Relaxed structures from a DFT study of an O vacancy near the interface of SiO2 on 4H-SiC(1-100)

They can include metastable forms and reference structures, such as a clean host or a free molecule. Learned potentials proposed many of the starting structures, and made any amorphous part.

A periodic cell (C80H4O68Si112, charge +1, net moment 1 μB), relaxed in r2SCAN:
264
Lattice="12.3112 0 0 0 10.0772 0 -0.1149 0.7693 25.09" pbc="T T T"
Si 4.479 5.262 0.094
C 4.598 7.185 0.117
Si 7.597 5.15 0.15
C 7.771 7.059 0.153
C 1.472 7.19 0.216
H 3.021 10.034 0.15
Si 10.721 5.126 0.325
Si 1.448 5.296 0.278
C 10.725 7.023 0.336
C 6.042 4.577 1.007
Si 6.14 7.777 1.043
Si 6.073 2.692 1.107
Si 12.271 2.656 1.142
Si 2.993 2.788 1.053
C 9.128 4.541 1.111
C 3.006 4.679 1.141
Si 3.043 7.766 1.109
C 6.155 9.655 1.134
Si 9.162 2.694 1.209
C 12.277 4.545 1.159
Si 9.197 7.783 1.2
Si 12.272 7.777 1.175
C 3.029 9.633 1.174
C 12.216 9.648 1.175
C 9.18 9.66 1.16
Si 1.485 0.202 2.023
Si 4.574 0.21 1.999
C 1.51 2.095 2.003
C 4.523 2.107 1.963
C 7.61 2.089 2.048
Si 7.644 0.196 2.075
Si 10.709 0.197 2.086
C 10.722 2.089 2.059
Si 6.086 5.219 2.841
C 6.137 7.12 2.83
Si 9.161 5.214 2.897
Si 12.263 5.207 2.931
Si 3.027 5.252 2.912
C 3.04 7.142 2.894
C 9.193 7.113 2.927
C 12.268 7.109 2.925
Si 1.498 2.714 3.793
Si 4.549 2.715 3.767
Si 7.632 2.712 3.812
Si 10.724 2.711 3.823
C 1.496 4.604 3.818
C 4.566 4.606 3.777
C 7.623 4.601 3.778
C 10.709 4.599 3.802
Si 7.646 7.745 3.803
Si 10.736 7.743 3.831
Si 1.501 7.755 3.809
Si 4.586 7.76 3.767
C 1.486 9.643 3.803
C 4.582 9.648 3.782
C 7.654 9.63 3.829
C 10.721 9.629 3.84
Si 3.033 0.193 4.685
Si 6.107 0.196 4.695
Si 9.188 0.191 4.726
Si 12.267 0.193 4.713
C 3.028 2.088 4.681
C 6.091 2.088 4.67
C 9.181 2.088 4.704
C 12.268 2.09 4.695
Si 1.492 5.233 5.599
Si 4.573 5.233 5.563
Si 7.643 5.232 5.569
Si 10.722 5.232 5.586
C 1.498 7.128 5.59
C 4.586 7.131 5.553
C 7.656 7.125 5.574
C 10.733 7.123 5.597
Si 6.107 2.712 6.446
C 6.105 4.6 6.448
Si 3.028 2.714 6.458
Si 9.193 2.714 6.483
Si 12.263 2.715 6.474
C 3.038 4.604 6.479
C 9.189 4.603 6.47
C 12.256 4.605 6.485
Si 3.045 7.75 6.471
Si 6.12 7.754 6.462
Si 9.195 7.752 6.484
Si 12.269 7.751 6.495
C 3.034 9.639 6.465
C 6.119 9.641 6.467
C 9.2 9.64 6.494
C 12.268 9.639 6.487
C 4.573 2.087 7.318
C 7.647 2.089 7.344
Si 4.576 10.269 7.347
C 1.484 2.089 7.351
C 10.736 2.097 7.387
Si 1.494 10.271 7.37
Si 7.658 10.273 7.367
Si 10.738 10.275 7.392
Si 6.111 5.234 8.222
C 6.136 7.126 8.23
Si 3.042 5.232 8.273
Si 9.198 5.238 8.256
Si 12.253 5.235 8.276
C 3.051 7.127 8.258
C 9.202 7.13 8.259
C 12.265 7.127 8.279
Si 1.477 2.708 9.127
Si 4.581 2.715 9.075
Si 7.651 2.717 9.117
C 1.479 4.598 9.149
C 7.645 4.604 9.089
Si 4.613 7.742 9.134
Si 7.666 7.758 9.146
C 4.588 9.626 9.113
C 7.671 9.644 9.14
Si 10.742 2.723 9.181
C 4.598 4.603 9.156
C 10.719 4.614 9.207
Si 1.504 7.752 9.152
Si 10.723 7.757 9.181
C 1.492 9.639 9.151
C 10.748 9.646 9.172
C 3.043 2.058 9.916
C 6.098 2.08 9.958
C 9.186 2.088 10.016
Si 3.052 10.238 10.007
Si 6.119 10.273 9.994
Si 9.21 10.282 10.05
C -0.025 2.107 10.11
Si -0.032 10.279 10.09
Si 7.641 5.247 10.838
Si 1.476 5.245 10.926
C 1.512 7.136 10.933
C 4.661 7.125 10.919
C 7.676 7.144 10.931
Si 4.642 5.231 10.973
Si 10.717 5.266 11.021
C 10.708 7.158 10.99
Si 3.031 2.711 11.619
Si 6.055 2.688 11.713
C 3.033 4.599 11.745
Si 9.206 2.694 11.788
C 9.114 4.57 11.771
Si 3.108 7.711 11.771
Si -0.037 7.77 11.819
Si 6.17 7.812 11.831
C 3.071 9.581 11.788
C 6.133 9.687 11.762
C 9.221 9.704 11.844
Si -0.022 2.764 11.932
C 6.203 4.56 11.852
C -0.053 4.659 11.949
Si 9.173 7.826 11.874
C -0.024 9.634 11.891
C 4.509 2.101 12.605
C 7.596 2.125 12.635
C 1.607 2.056 12.659
C 10.725 2.097 12.721
Si 1.567 10.225 12.697
Si 4.586 10.287 12.658
Si 7.645 10.335 12.679
Si 10.763 10.302 12.816
O 8.7 4.951 13.142
O 3.298 6.945 13.224
O 12.224 7.111 13.322
Si 7.152 4.466 13.517
Si 3.006 5.354 13.451
O 6.386 7.502 13.458
O 8.977 7.567 13.505
H 10.655 2.498 13.743
Si 0.089 5.52 13.653
O 7.313 2.849 13.878
O 2.111 2.536 13.954
Si 3.754 2.791 14.146
H 4.621 9.823 14.06
O 1.585 5.273 14.197
O 1.747 9.703 14.219
O 7.608 9.724 14.192
O 4.009 4.417 14.331
Si 7.66 8.093 14.339
O 10.85 9.867 14.398
O 6.641 5.143 14.852
O 11.467 5.114 14.906
O 4.163 2.106 15.523
O 2.828 7.73 15.749
Si 1.796 8.992 15.669
O 7.672 7.812 15.93
Si 11.222 9.434 15.929
O 0.266 8.53 15.973
Si 6.161 5.15 16.394
O 11.146 3.104 16.527
Si 11.451 4.694 16.474
O 5.115 6.387 16.512
O 9.979 8.69 16.615
O 2.33 10.1 16.739
O 11.571 0.616 16.873
Si 4.011 7.502 16.854
Si 4.25 2.837 16.968
O 5.563 3.755 16.953
O 4.655 8.997 17.127
O 7.517 5.24 17.221
O 10.229 5.464 17.181
Si 8.527 8.35 17.24
O 3.051 3.884 17.263
O 0.545 4.921 17.302
Si 11.803 2.033 17.546
Si 3.624 10.137 17.73
O 1.048 2.404 17.815
O 4.246 1.543 17.952
Si 1.627 3.912 18.012
Si 8.856 5.532 18.03
O 7.791 9.637 17.957
O 3.245 7.086 18.23
O 8.689 7.142 18.348
O 11.144 2.186 19.011
O 8.922 4.367 19.179
O 3.178 9.587 19.194
Si 8.044 10.205 19.488
O 1.908 4.253 19.585
Si 3.331 8.01 19.561
O 9.625 9.807 19.602
O 7.926 1.783 19.784
O 4.821 7.778 20.141
Si 8.597 3.236 20.325
O 11.706 8.148 20.325
O 2.098 7.595 20.499
O 7.04 9.312 20.465
Si 11.338 2.172 20.619
Si 10.698 9.376 20.724
Si 6.122 8.07 21.044
O 9.934 2.793 21.138
Si 1.272 4.333 21.089
O 0.407 5.73 21.116
Si 0.613 7.341 21.073
O 11.562 10.706 21.084
O 0.25 3.064 21.208
O 6.94 6.671 21.214
O 7.783 4.154 21.433
O 9.684 8.964 21.915
Si 7.79 5.627 22.129
O 9.235 6.406 22.335
O 5.51 8.343 22.517
O 0.577 7.934 22.57
Si 9.364 7.876 23.019
O 2.926 8.962 23.087
Si 2.61 4.5 23.342
Si 1.397 8.812 23.625
Si 4.468 8.93 23.578
O 3.983 5.428 23.668
O 7.287 5.465 23.678
O 0.773 10.33 23.681
O 4.946 10.499 23.712
O 7.633 0.892 23.836
O 10.48 0.866 23.87
O 1.364 5.439 23.861
O 8.003 8.245 23.891
H 10.67 5.485 24.005
O 10.608 8.14 24.048
Si 6.155 1.119 24.525
Si 11.967 1.05 24.545
O 2.776 3.28 24.491
Si 9.055 1.209 24.574
O 5.946 2.727 24.717
O 12.182 2.669 24.749
O 9.061 2.829 24.796

A periodic cell (C80H4O68Si112, charge +2), relaxed in HSE06:
264
Lattice="12.3112 0 0 0 10.0772 0 -0.1149 0.7693 25.09" pbc="T T T"
Si 7.677 5.175 0.21
Si 4.712 5.367 0.24
C 7.793 7.079 0.22
C 1.512 7.19 0.223
C 4.655 7.231 0.179
H 3.069 10.023 0.196
Si 1.435 5.329 0.277
Si 10.76 5.145 0.356
C 10.764 7.036 0.36
C 9.188 4.538 1.145
C 3.077 4.62 1.059
C 6.148 4.582 1.112
Si 3.086 7.765 1.144
Si 6.219 7.793 1.093
Si 0.01 2.639 1.178
Si 6.147 2.688 1.183
Si 9.22 2.694 1.249
C 0.017 4.53 1.156
Si 9.245 7.76 1.218
Si 12.291 7.762 1.191
C 3.073 9.629 1.22
C 12.262 9.635 1.205
C 6.206 9.665 1.186
C 9.223 9.654 1.199
Si 3.077 2.649 1.277
Si 1.518 0.166 2.074
Si 4.635 0.175 2.062
Si 7.704 0.192 2.12
Si 10.75 0.183 2.118
C 1.538 2.062 2.078
C 4.617 2.077 2.073
C 7.675 2.087 2.094
C 10.779 2.078 2.086
Si 3.073 5.224 2.933
Si 6.162 5.22 2.92
Si 9.211 5.211 2.936
C -0.002 7.093 2.938
C 3.079 7.105 2.902
C 6.181 7.116 2.872
Si -0.004 5.198 2.951
C 9.235 7.104 2.958
C 1.543 4.579 3.816
C 4.608 4.587 3.79
C 7.681 4.588 3.824
C 10.76 4.583 3.815
Si 1.535 7.727 3.833
Si 4.631 7.734 3.799
Si 7.695 7.734 3.835
C 1.527 9.613 3.835
C 4.619 9.62 3.824
Si 1.532 2.689 3.858
Si 4.612 2.694 3.852
Si 7.686 2.701 3.858
Si 10.77 2.696 3.853
Si 10.771 7.726 3.851
C 7.697 9.62 3.863
C 10.763 9.614 3.863
Si -0.008 0.17 4.74
Si 3.072 0.168 4.719
Si 6.152 0.174 4.731
C -0.007 2.068 4.724
C 3.07 2.067 4.714
C 6.148 2.069 4.713
C 9.232 2.072 4.727
Si 9.231 0.176 4.752
Si 1.53 5.216 5.617
Si 4.602 5.219 5.59
Si 7.684 5.221 5.606
Si 10.759 5.219 5.604
C 1.531 7.107 5.604
C 4.614 7.11 5.574
C 7.688 7.111 5.599
C 10.766 7.107 5.612
Si -0.018 2.697 6.498
Si 3.061 2.693 6.489
Si 6.148 2.695 6.48
Si 9.231 2.698 6.505
C -0.02 4.586 6.488
C 3.07 4.583 6.489
C 6.135 4.583 6.462
C 9.227 4.587 6.484
Si -0.014 7.732 6.509
Si 3.075 7.731 6.49
Si 6.15 7.736 6.484
Si 9.226 7.737 6.501
C -0.012 9.619 6.503
C 3.064 9.618 6.486
C 6.149 9.621 6.49
C 9.232 9.624 6.51
C 4.607 2.067 7.331
C 1.514 2.069 7.359
C 7.685 2.072 7.358
C 10.769 2.079 7.399
Si 4.605 10.25 7.365
Si 1.523 10.252 7.383
Si 7.689 10.255 7.38
Si 10.768 10.258 7.404
Si 6.131 5.217 8.238
C 6.153 7.107 8.246
Si -0.036 5.219 8.28
Si 3.066 5.214 8.283
Si 9.222 5.222 8.265
C -0.026 7.11 8.285
C 3.073 7.107 8.267
C 9.222 7.114 8.268
Si 1.499 2.689 9.128
Si 4.605 2.697 9.084
Si 7.677 2.701 9.126
C 1.502 4.579 9.138
C 7.667 4.588 9.09
Si 4.63 7.723 9.146
C 4.606 9.606 9.123
C 7.692 9.626 9.144
Si 10.764 2.707 9.188
C 4.617 4.586 9.165
C 10.739 4.598 9.202
Si 1.524 7.735 9.151
Si 7.685 7.741 9.152
Si 10.74 7.742 9.184
C 1.512 9.621 9.155
C 10.768 9.63 9.174
C 3.063 2.037 9.906
C 6.121 2.062 9.954
C 9.208 2.074 10.017
Si 3.07 10.218 10.011
Si 6.139 10.257 9.992
Si 9.226 10.268 10.044
C -0.003 2.09 10.1
Si -0.014 10.265 10.08
Si 7.652 5.229 10.838
Si 1.488 5.23 10.903
C 1.523 7.119 10.922
C 4.667 7.106 10.93
C 7.684 7.127 10.931
Si 4.651 5.213 10.98
Si 10.718 5.253 11.006
C 10.714 7.146 10.987
Si 3.039 2.693 11.6
Si 6.074 2.669 11.704
C 3.033 4.58 11.735
Si 9.214 2.683 11.787
C 6.21 4.542 11.845
C 9.123 4.561 11.775
Si 3.11 7.687 11.773
Si -0.026 7.761 11.794
Si 6.177 7.8 11.822
C 3.077 9.56 11.793
C 6.143 9.673 11.755
C 9.224 9.691 11.829
Si -0.008 2.748 11.911
C -0.041 4.643 11.898
Si 9.176 7.815 11.869
C -0.016 9.622 11.873
C 1.616 2.048 12.639
C 4.519 2.087 12.58
C 7.609 2.119 12.629
Si 4.596 10.273 12.644
C 10.742 2.085 12.7
Si 1.568 10.222 12.675
Si 7.652 10.331 12.661
Si 10.762 10.292 12.771
O 8.693 4.942 13.127
O 3.258 6.911 13.227
O 12.248 7.104 13.295
Si 2.963 5.322 13.44
O 6.378 7.497 13.449
Si 7.155 4.44 13.503
O 8.966 7.565 13.501
Si 0.066 5.505 13.566
H 10.674 2.47 13.726
O 2.119 2.517 13.924
O 7.319 2.832 13.866
Si 3.757 2.772 14.103
H 4.636 9.826 14.051
O 1.53 5.224 14.182
O 1.702 9.734 14.215
O 7.608 9.726 14.176
O 3.976 4.397 14.325
Si 7.646 8.1 14.314
O 10.804 9.838 14.35
O 11.293 5.093 14.698
O 6.633 5.108 14.845
O 4.171 2.08 15.482
O 2.747 7.765 15.746
Si 1.724 9.026 15.654
O 7.622 7.832 15.913
Si 11.146 9.422 15.871
O 0.203 8.554 15.971
Si 11.212 4.701 16.248
Si 6.059 5.182 16.342
O 10.917 3.114 16.381
O 5.03 6.431 16.402
O 9.921 8.693 16.598
O 2.244 10.124 16.746
O 11.438 0.631 16.797
Si 3.961 7.551 16.801
Si 4.178 2.846 16.897
O 5.439 3.816 16.953
O 0.361 4.962 16.964
O 2.922 3.871 17.087
O 10.049 5.459 17.051
O 4.591 9.048 17.085
Si 8.465 8.381 17.212
O 7.34 5.321 17.27
Si 11.594 2.068 17.399
O 0.834 2.476 17.646
Si 1.438 3.963 17.626
Si 3.555 10.172 17.7
O 4.133 1.597 17.932
O 7.739 9.669 17.943
Si 8.726 5.578 17.982
O 3.259 7.111 18.207
O 8.646 7.181 18.328
O 10.949 2.229 18.877
O 8.82 4.424 19.144
O 1.547 4.516 19.204
O 3.156 9.616 19.177
Si 3.315 8.042 19.525
Si 7.903 10.278 19.462
O 7.725 1.863 19.72
O 9.49 9.957 19.672
O 4.751 7.789 20.197
Si 8.388 3.311 20.272
O 11.663 8.367 20.304
Si 0.539 4.592 20.382
O 2.022 7.615 20.398
O 6.926 9.374 20.438
Si 11.072 2.197 20.473
Si 10.572 9.496 20.759
O -0.048 3.264 20.941
O 0.123 5.957 20.987
Si 0.558 7.568 21.02
O 11.452 0.76 21.071
O 9.724 2.811 21.059
Si 6.069 8.117 21.065
O 6.909 6.741 21.25
O 7.659 4.241 21.414
O 9.644 8.994 21.958
Si 7.75 5.693 22.167
O 9.211 6.443 22.342
O 5.501 8.396 22.544
O 0.634 7.97 22.555
Si 9.36 7.898 23.079
O 2.962 8.99 23.139
Si 4.502 8.976 23.636
O 7.312 5.503 23.733
Si 1.432 8.838 23.653
O 0.794 10.339 23.695
O 1.579 5.371 23.844
O 4.303 5.419 23.821
O 4.978 10.535 23.779
O 7.667 0.915 23.889
O 10.518 0.88 23.915
O 8.005 8.248 23.936
H 10.697 5.504 24.031
O 10.651 8.109 24.043
Si 2.961 4.669 24.262
Si 12.002 1.048 24.589
Si 6.2 1.138 24.589
Si 9.092 1.213 24.63
O 2.965 3.13 24.689
O -0.047 2.661 24.784
O 5.983 2.745 24.789
O 9.11 2.833 24.836

A periodic cell (C80H4O68Si112, charge +1, net moment 1 μB), relaxed in HSE06:
264
Lattice="12.3112 0 0 0 10.0772 0 -0.1149 0.7693 25.09" pbc="T T T"
Si 7.643 5.166 0.208
Si 4.575 5.289 0.223
C 7.777 7.07 0.218
C 1.51 7.172 0.236
C 4.627 7.195 0.173
H 3.056 10.027 0.194
Si 1.504 5.281 0.302
Si 10.762 5.141 0.362
C 10.756 7.033 0.369
C 9.171 4.537 1.141
C 6.102 4.574 1.083
Si 3.075 7.758 1.149
Si 6.187 7.772 1.079
Si 0.003 2.643 1.176
Si 6.12 2.687 1.167
Si 9.205 2.692 1.245
Si 3.055 2.769 1.185
C 0.016 4.53 1.164
C 3.056 4.668 1.183
Si 9.231 7.753 1.215
Si 12.294 7.752 1.191
C 3.061 9.625 1.215
C 9.211 9.649 1.199
C 12.254 9.632 1.209
C 6.187 9.653 1.182
Si 4.612 0.195 2.046
C 4.578 2.094 2.035
Si 1.517 0.186 2.062
Si 7.685 0.187 2.112
Si 10.741 0.181 2.114
C 1.544 2.08 2.051
C 7.655 2.082 2.085
C 10.764 2.076 2.083
Si 6.132 5.215 2.9
Si 9.197 5.209 2.929
C -0.01 7.096 2.945
C 3.068 7.132 2.927
C 6.165 7.114 2.869
Si -0.008 5.197 2.951
Si 3.06 5.247 2.961
C 9.223 7.104 2.959
Si 1.527 2.701 3.835
Si 4.591 2.705 3.823
Si 7.67 2.702 3.845
Si 10.759 2.699 3.846
C 1.527 4.591 3.844
C 4.6 4.597 3.813
C 7.663 4.59 3.814
C 10.747 4.587 3.816
Si 1.526 7.742 3.834
Si 4.619 7.748 3.798
Si 7.68 7.733 3.826
Si 10.763 7.727 3.846
C 1.515 9.629 3.833
C 4.61 9.635 3.819
C 7.684 9.62 3.86
C 10.752 9.616 3.864
Si -0.017 0.18 4.733
Si 3.062 0.179 4.711
Si 6.139 0.183 4.721
Si 9.219 0.178 4.745
C -0.015 2.077 4.718
C 3.059 2.076 4.709
C 6.13 2.076 4.702
C 9.218 2.075 4.724
Si 1.517 5.223 5.623
Si 4.599 5.224 5.593
Si 7.672 5.223 5.597
Si 10.75 5.222 5.6
C 1.522 7.116 5.612
C 4.608 7.119 5.579
C 7.679 7.114 5.597
C 10.758 7.111 5.614
Si -0.025 2.703 6.491
Si 3.053 2.701 6.48
Si 6.136 2.701 6.468
Si 9.221 2.702 6.498
C 3.062 4.592 6.497
C 6.13 4.588 6.468
C 9.217 4.591 6.483
C 12.279 4.592 6.498
Si -0.021 7.739 6.508
Si 3.068 7.738 6.488
Si 6.144 7.742 6.48
Si 9.218 7.74 6.496
C -0.02 9.626 6.503
C 3.056 9.627 6.485
C 6.141 9.628 6.487
C 9.224 9.628 6.509
C 4.598 2.074 7.329
C 1.506 2.076 7.359
C 7.675 2.076 7.355
C 10.76 2.085 7.398
Si 1.516 10.259 7.379
Si 4.598 10.256 7.359
Si 7.682 10.261 7.375
Si 10.761 10.263 7.4
Si 6.129 5.222 8.236
C 6.15 7.113 8.247
Si 3.061 5.22 8.284
Si 9.217 5.226 8.263
Si 12.268 5.223 8.282
C -0.031 7.115 8.289
C 3.068 7.114 8.271
C 9.218 7.118 8.269
Si 1.493 2.694 9.126
Si 4.6 2.702 9.08
Si 7.671 2.706 9.121
C 1.495 4.585 9.146
C 7.663 4.593 9.094
Si 4.627 7.729 9.144
C 4.602 9.612 9.123
C 7.688 9.631 9.145
Si 10.759 2.711 9.185
C 4.614 4.591 9.167
C 10.733 4.603 9.209
Si 1.519 7.74 9.153
Si 7.682 7.746 9.151
Si 10.736 7.746 9.184
C 1.507 9.626 9.156
C 10.763 9.635 9.176
C 3.059 2.043 9.908
C 6.116 2.067 9.954
C 9.203 2.078 10.017
Si 3.066 10.223 10.007
Si 6.135 10.262 9.99
Si 9.223 10.273 10.044
C -0.008 2.095 10.104
Si -0.018 10.268 10.082
Si 7.652 5.233 10.838
Si 1.485 5.233 10.91
C 1.521 7.124 10.928
C 4.668 7.111 10.929
C 7.684 7.132 10.934
Si 4.651 5.218 10.977
Si 10.718 5.256 11.012
C 10.713 7.149 10.991
Si 3.038 2.697 11.601
Si 6.072 2.674 11.703
C 3.035 4.584 11.738
Si 9.213 2.686 11.786
C 6.21 4.547 11.847
C 9.122 4.564 11.778
Si 3.112 7.692 11.771
Si -0.028 7.762 11.801
Si 6.178 7.804 11.824
C 3.078 9.566 11.791
C 6.142 9.678 11.755
C 9.225 9.696 11.834
Si -0.01 2.75 11.915
C -0.044 4.647 11.915
Si 9.176 7.819 11.869
C -0.016 9.625 11.88
C 1.616 2.051 12.644
C 4.518 2.091 12.583
C 7.607 2.122 12.629
Si 4.596 10.278 12.643
C 10.739 2.088 12.705
Si 1.571 10.223 12.678
Si 7.652 10.334 12.661
Si 10.764 10.295 12.781
O 8.697 4.943 13.131
O 3.272 6.919 13.226
O 12.24 7.103 13.304
Si 2.977 5.33 13.44
Si 7.157 4.444 13.502
O 6.383 7.505 13.453
O 8.97 7.57 13.502
Si 0.076 5.507 13.591
H 10.67 2.478 13.729
O 2.12 2.522 13.928
O 7.319 2.835 13.867
H 4.635 9.83 14.05
Si 3.759 2.778 14.108
O 1.55 5.239 14.186
O 1.721 9.726 14.216
O 7.61 9.73 14.178
O 3.986 4.401 14.325
Si 7.653 8.105 14.319
O 10.819 9.848 14.364
O 6.635 5.116 14.842
O 11.357 5.096 14.771
O 4.174 2.087 15.486
O 2.775 7.754 15.748
Si 1.751 9.016 15.656
O 7.642 7.834 15.917
Si 11.172 9.426 15.884
O 0.227 8.551 15.97
Si 11.294 4.698 16.325
O 10.992 3.112 16.44
Si 6.095 5.17 16.353
O 5.058 6.414 16.439
O 9.944 8.693 16.604
O 2.277 10.113 16.744
O 11.479 0.626 16.817
Si 3.979 7.534 16.817
Si 4.209 2.838 16.91
O 5.485 3.794 16.951
O 2.97 3.869 17.135
O 0.427 4.947 17.077
O 10.111 5.458 17.096
O 4.617 9.029 17.094
O 7.402 5.294 17.247
Si 8.488 8.372 17.221
Si 11.666 2.051 17.448
O 0.91 2.445 17.687
Si 1.505 3.939 17.739
Si 3.584 10.157 17.706
O 4.177 1.576 17.93
Si 8.769 5.559 17.998
O 7.762 9.656 17.956
O 3.259 7.105 18.214
O 8.662 7.165 18.33
O 11.034 2.2 18.927
O 8.845 4.398 19.15
O 3.173 9.606 19.18
O 1.679 4.411 19.324
Si 3.328 8.031 19.538
Si 7.95 10.245 19.484
O 9.534 9.894 19.662
O 7.796 1.831 19.751
O 4.779 7.78 20.177
Si 8.457 3.287 20.295
O 11.674 8.278 20.328
O 2.048 7.608 20.423
Si 11.16 2.171 20.526
O 6.96 9.347 20.453
Si 0.814 4.481 20.629
Si 10.605 9.438 20.767
O 0.067 3.168 21.045
O 11.483 0.7 21.084
O 9.803 2.809 21.078
O 0.239 5.873 21.051
Si 0.585 7.499 21.055
Si 6.084 8.094 21.075
O 6.916 6.711 21.249
O 7.706 4.214 21.424
O 9.648 8.972 21.957
Si 7.765 5.672 22.173
O 9.219 6.428 22.347
O 5.488 8.371 22.539
O 0.631 7.96 22.571
Si 9.361 7.883 23.087
O 2.952 8.982 23.133
Si 2.851 4.482 23.603
Si 4.488 8.946 23.642
O 7.307 5.484 23.727
Si 1.429 8.821 23.674
O 0.786 10.325 23.705
O 4.179 5.408 23.788
O 4.978 10.507 23.769
O 7.66 0.901 23.886
O 10.508 0.87 23.915
O 1.526 5.388 23.862
O 7.997 8.232 23.93
H 10.691 5.499 24.038
O 10.645 8.105 24.051
Si 11.992 1.04 24.594
Si 6.189 1.121 24.586
Si 9.083 1.205 24.63
O 2.91 3.214 24.621
O -0.072 2.655 24.783
O 5.975 2.728 24.774
O 9.098 2.825 24.833
